Relaxed structures: Pm-3m YPd3(100) on Fm-3m Au(100)

1 cell of YPd3(100) on 2 of Au(100), with [001] along [001]; the film is strained by +0.7% and +0.7% in the plane and −0.7% along its normal. The learned potential PET-MAD placed the film on the substrate, for up to three pairs of terminations. DFT then relaxed up to 6 Å on each side of the interface, with the rest of the substrate held and the rest of the film rigid, and the same atoms of each slab alone.

The interface (12 Au, 9 Pd and 3 Y atoms), relaxed in r2SCAN+rVV10:
24
Lattice="2.9074 2.9074 0 -2.9074 2.9074 0 0 0 35.84" pbc="T T F"
Au -1.451 4.355 6.693
Au 1.456 4.355 6.693
Au 0.001 2.9 8.729
Au 0.001 5.807 8.729
Au -1.447 1.457 10.797
Au -1.447 4.364 10.797
Au -2.899 2.91 12.842
Au 0.008 2.91 12.842
Au -1.444 1.453 14.852
Au -1.444 4.361 14.939
Au -2.897 2.903 17.005
Au 0.01 2.903 17.005
Pd -1.443 4.355 19.081
Y -1.443 1.448 19.198
Pd -2.897 2.9 21.134
Pd 0.01 2.9 21.134
Y -1.442 1.445 23.172
Pd -1.443 4.353 23.173
Pd -2.897 2.9 25.159
Pd 0.011 2.899 25.159
Y -1.441 1.447 27.212
Pd -1.442 4.355 27.176
Pd -2.895 2.902 29.138
Pd 0.011 2.902 29.137

The strained slab of Pm-3m YPd3(100) alone (9 Pd and 3 Y atoms), relaxed in r2SCAN+rVV10:
12
Lattice="2.9074 2.9074 0 -2.9074 2.9074 0 0 0 24" pbc="T T F"
Y 1.465 4.346 7.062
Pd -1.444 4.346 7.216
Pd 0.01 2.892 9.049
Pd 0.01 5.799 9.049
Pd -1.443 4.346 11.077
Y 1.464 4.346 11.082
Pd 0.01 2.891 13.067
Pd 0.01 5.8 13.067
Pd -1.443 4.348 15.084
Y 1.466 4.347 15.121
Pd -2.895 2.895 17.046
Pd 0.011 2.894 17.046

The interface (12 Au, 9 Pd and 3 Y atoms), relaxed in r2SCAN+rVV10:
24
Lattice="2.9074 2.9074 0 -2.9074 2.9074 0 0 0 35.84" pbc="T T F"
Au -1.451 4.355 6.744
Au 1.456 4.355 6.744
Au 0.001 2.9 8.781
Au 0.001 5.807 8.781
Au -1.447 1.457 10.849
Au -1.447 4.364 10.849
Au -2.901 2.911 12.881
Au 0.006 2.911 12.887
Au -1.448 1.457 14.929
Au -1.448 4.364 14.929
Au -2.902 2.91 16.987
Au 0.005 2.91 16.968
Pd -1.449 1.456 18.892
Pd -1.449 4.363 18.892
Pd -2.903 2.909 20.893
Y 0.005 2.909 20.9
Pd -1.449 1.456 22.911
Pd -1.449 4.363 22.911
Pd -2.902 2.91 24.916
Y 0.003 2.909 24.909
Pd -1.446 1.456 26.966
Pd -1.447 4.365 26.965
Pd -2.9 2.91 28.793
Y 0.008 2.913 29.032

The strained slab of Pm-3m YPd3(100) alone (9 Pd and 3 Y atoms), relaxed in r2SCAN+rVV10:
12
Lattice="2.9074 2.9074 0 -2.9074 2.9074 0 0 0 24" pbc="T T F"
Pd -1.453 1.454 6.955
Pd 1.456 1.456 6.955
Pd 0.001 0.001 8.916
Y 0.001 2.907 8.88
Pd -1.453 1.452 10.934
Pd -1.452 4.361 10.934
Pd -2.905 2.906 12.93
Y 0.001 2.904 12.922
Pd -1.449 1.452 14.979
Pd -1.45 4.361 14.978
Pd -2.903 2.906 16.806
Y 0.006 2.909 17.045
